Relaxed crystal structures

K2Cr3Cl2F6 (P21/c), relaxed in r2SCAN+U:
{"group": "P2_1/c", "cell": {"a": 6.578, "b": 11.188, "c": 7.418, "beta": 122.8}, "sites": [["K", "4e", 0.3012, 0.0492, 0.6406], ["Cr", "2a", 0, 0, 0], ["Cr", "4e", 0.1585, 0.7463, 0.2762], ["Cl", "4e", 0.3372, 0.1701, 0.0337], ["F", "4e", 0.0535, 0.5831, 0.2911], ["F", "4e", 0.1369, 0.6863, 0.0127], ["F", "4e", 0.2593, 0.5924, 0.7453]]}

LiMnCrF6 (P-31c), relaxed in r2SCAN+U:
{"group": "P-31c", "cell": {"a": 5.021, "c": 9.213}, "sites": [["Mn", "2b", 0, 0, 0], ["Li", "2c", "1/3", "2/3", 0.25], ["Cr", "2d", "2/3", "1/3", 0.25], ["F", "12i", 0.3525, 0.0131, 0.1346]]}

Mn4FeCr3F20 (P-1), relaxed in r2SCAN+U:
{"group": "P-1", "cell": {"a": 8.636, "b": 6.292, "c": 7.407, "alpha": 90.4, "beta": 115.47, "gamma": 89.83}, "sites": [["Fe", "1a", 0, 0, 0], ["Cr", "1b", 0, 0, 0.5], ["Cr", "1e", 0.5, 0.5, 0], ["Cr", "1h", 0.5, 0.5, 0.5], ["Mn", "2i", -0.0002, 0.5364, 0.2509], ["Mn", "2i", 0.5003, 0.0364, 0.2509], ["F", "2i", -0.0001, 0.904, 0.253], ["F", "2i", 0.4991, 0.4103, 0.2492], ["F", "2i", 0.022, 0.6987, 0.9659], ["F", "2i", 0.9821, 0.7019, 0.5367], ["F", "2i", 0.522, 0.2011, 0.968], ["F", "2i", 0.4822, 0.2012, 0.5327], ["F", "2i", 0.758, 0.963, 0.8702], ["F", "2i", 0.241, 0.9679, 0.628], ["F", "2i", 0.2598, 0.4624, 0.8701], ["F", "2i", 0.7408, 0.4673, 0.627]]}

Mn4FeCr3F20 (P-1), relaxed in HSE06:
{"group": "P-1", "cell": {"a": 8.643, "b": 6.336, "c": 7.444, "alpha": 90.35, "beta": 115.61, "gamma": 89.83}, "sites": [["Fe", "1a", 0, 0, 0], ["Cr", "1b", 0, 0, 0.5], ["Cr", "1e", 0.5, 0.5, 0], ["Cr", "1h", 0.5, 0.5, 0.5], ["Mn", "2i", -0.0001, 0.5313, 0.2513], ["Mn", "2i", 0.5006, 0.03, 0.2512], ["F", "2i", -0.0002, 0.909, 0.2532], ["F", "2i", 0.4993, 0.4171, 0.2493], ["F", "2i", 0.0159, 0.7012, 0.9639], ["F", "2i", 0.9844, 0.7041, 0.5358], ["F", "2i", 0.5163, 0.2032, 0.9674], ["F", "2i", 0.4841, 0.2033, 0.5309], ["F", "2i", 0.7577, 0.9716, 0.8727], ["F", "2i", 0.2408, 0.9715, 0.6261], ["F", "2i", 0.2595, 0.4703, 0.8727], ["F", "2i", 0.7406, 0.4703, 0.6253]]}

CoMn4Cr3F20 (P-1), relaxed in r2SCAN+U:
{"group": "P-1", "cell": {"a": 8.607, "b": 6.284, "c": 7.375, "alpha": 90.33, "beta": 115.41, "gamma": 89.79}, "sites": [["Co", "1a", 0, 0, 0], ["Cr", "1b", 0, 0, 0.5], ["Cr", "1e", 0.5, 0.5, 0], ["Cr", "1h", 0.5, 0.5, 0.5], ["Mn", "2i", -0.0005, 0.5377, 0.2476], ["Mn", "2i", 0.4984, 0.0364, 0.2499], ["F", "2i", 0.0005, 0.902, 0.2534], ["F", "2i", 0.4946, 0.407, 0.2469], ["F", "2i", 0.0215, 0.697, 0.968], ["F", "2i", 0.9827, 0.7024, 0.5396], ["F", "2i", 0.524, 0.2005, 0.9681], ["F", "2i", 0.4826, 0.2002, 0.5335], ["F", "2i", 0.7615, 0.9639, 0.8718], ["F", "2i", 0.2429, 0.9685, 0.6288], ["F", "2i", 0.2606, 0.4607, 0.8662], ["F", "2i", 0.7402, 0.4663, 0.6235]]}

CuMn4Cr3F20 (P-1), relaxed in r2SCAN+U:
{"group": "P-1", "cell": {"a": 6.252, "b": 7.348, "c": 8.562, "alpha": 115.32, "beta": 90.03, "gamma": 90.06}, "sites": [["Cu", "1a", 0, 0, 0], ["Mn", "2i", 0.0362, 0.7512, 0.5016], ["Mn", "2i", 0.461, 0.7564, 0.9999], ["Cr", "1c", 0, 0.5, 0], ["Cr", "1f", 0.5, 0, 0.5], ["Cr", "1h", 0.5, 0.5, 0.5], ["F", "2i", 0.0313, 0.8813, 0.7509], ["F", "2i", 0.0381, 0.6129, 0.2442], ["F", "2i", 0.1008, 0.747, 0.0004], ["F", "2i", 0.2, 0.0548, 0.5228], ["F", "2i", 0.1997, 0.4488, 0.4841], ["F", "2i", 0.2987, 0.4398, 0.9781], ["F", "2i", 0.3006, 0.0539, 0.0146], ["F", "2i", 0.4064, 0.7508, 0.5015], ["F", "2i", 0.4594, 0.8879, 0.2593], ["F", "2i", 0.4694, 0.6107, 0.7416]]}

Cr2OF3 (C2), relaxed in r2SCAN+U:
{"group": "C2", "cell": {"a": 7.073, "b": 6.515, "c": 3.041, "beta": 95.41}, "sites": [["Cr", "2a", 0, 0, 0], ["Cr", "2b", 0, 0.4694, 0.5], ["O", "2a", 0, 0.2962, 0], ["F", "2a", 0, 0.6846, 0], ["F", "4c", 0.224, 0.9872, 0.4494]]}

NaMnCrF6 (P321), relaxed in r2SCAN+U:
{"group": "P321", "cell": {"a": 8.97, "c": 4.851}, "sites": [["Mn", "3e", 0.3631, 0, 0], ["Na", "3f", 0.7007, 0, 0.5], ["Cr", "1a", 0, 0, 0], ["Cr", "2d", "1/3", "2/3", 0.5038], ["F", "6g", 0.1196, 0.9124, 0.7882], ["F", "6g", 0.4245, 0.5554, 0.7325], ["F", "6g", 0.2507, 0.7848, 0.2759]]}

Mn4FeCr3F20 (P-1), relaxed in r2SCAN+U:
{"group": "P-1", "cell": {"a": 8.636, "b": 6.292, "c": 7.459, "alpha": 65.42, "beta": 81.21, "gamma": 89.79}, "sites": [["Fe", "1a", 0, 0, 0], ["Cr", "1e", 0.5, 0.5, 0], ["Cr", "2i", 0.7498, 0.7461, 0.5018], ["Mn", "2i", 0.8729, 0.4077, 0.2531], ["Mn", "2i", 0.3758, 0.9135, 0.2495], ["F", "2i", 0.8734, 0.7769, 0.2538], ["F", "2i", 0.374, 0.2866, 0.248], ["F", "2i", 0.0401, 0.7174, 0.9639], ["F", "2i", 0.5376, 0.2162, 0.9692], ["F", "2i", 0.7144, 0.4305, 0.5367], ["F", "2i", 0.2153, 0.9382, 0.532], ["F", "2i", 0.8224, 0.027, 0.8712], ["F", "2i", 0.3258, 0.5286, 0.8682], ["F", "2i", 0.9274, 0.6511, 0.6287], ["F", "2i", 0.4273, 0.1565, 0.6255]]}

Mn4FeCr3F20 (P-1), relaxed in r2SCAN+U:
{"group": "P-1", "cell": {"a": 7.389, "b": 7.629, "c": 7.347, "alpha": 89.98, "beta": 119.56, "gamma": 90.15}, "sites": [["Fe", "1a", 0, 0, 0], ["Cr", "1b", 0, 0, 0.5], ["Cr", "1e", 0.5, 0.5, 0], ["Cr", "1h", 0.5, 0.5, 0.5], ["Mn", "1c", 0, 0.5, 0], ["Mn", "1g", 0, 0.5, 0.5], ["Mn", "1d", 0.5, 0, 0], ["Mn", "1f", 0.5, 0, 0.5], ["F", "2i", 0.0021, 0.0651, 0.2534], ["F", "2i", 0.4998, 0.562, 0.2499], ["F", "2i", 0.3032, 0.9751, 0.1538], ["F", "2i", 0.7018, 0.9792, 0.3481], ["F", "2i", 0.7985, 0.4751, 0.1516], ["F", "2i", 0.2011, 0.4783, 0.3479], ["F", "2i", 0.0244, 0.2439, 0.9606], ["F", "2i", 0.9809, 0.2418, 0.5441], ["F", "2i", 0.5247, 0.7416, 0.9614], ["F", "2i", 0.4803, 0.7421, 0.5416]]}
